Relaxed surfaces of Cu2MoS4 (I-42m)

Miller indices refer to the conventional cell with roughly a = 5.4 Å, c = 10.5 Å. A slab's termination, or an adsorbate's site, needn't be the most stable one. Unless it was free, the lattice is the bulk crystal's, which may come from another functional.

A (001) slab (6 Cu, 3 Mo and 12 S atoms), relaxed in r2SCAN+D4:
21
Lattice="5.3725 0 0 0 5.3725 0 0 0 27.2944" pbc="T T F"
S 4.081 1.292 7.282
S 1.292 4.081 7.282
Mo 0 0 8.56
Cu 2.686 0 8.575
Cu 0 2.686 8.575
S 1.283 1.283 9.857
S 4.089 4.089 9.857
S 3.974 1.398 12.361
S 1.398 3.974 12.361
Cu 2.686 0 13.647
Cu 0 2.686 13.647
Mo 2.686 2.686 13.647
S 1.398 1.398 14.933
S 3.974 3.974 14.933
S 4.089 1.283 17.438
S 1.283 4.089 17.438
Mo 0 0 18.734
Cu 2.686 0 18.719
Cu 0 2.686 18.719
S 1.292 1.292 20.013
S 4.081 4.081 20.013
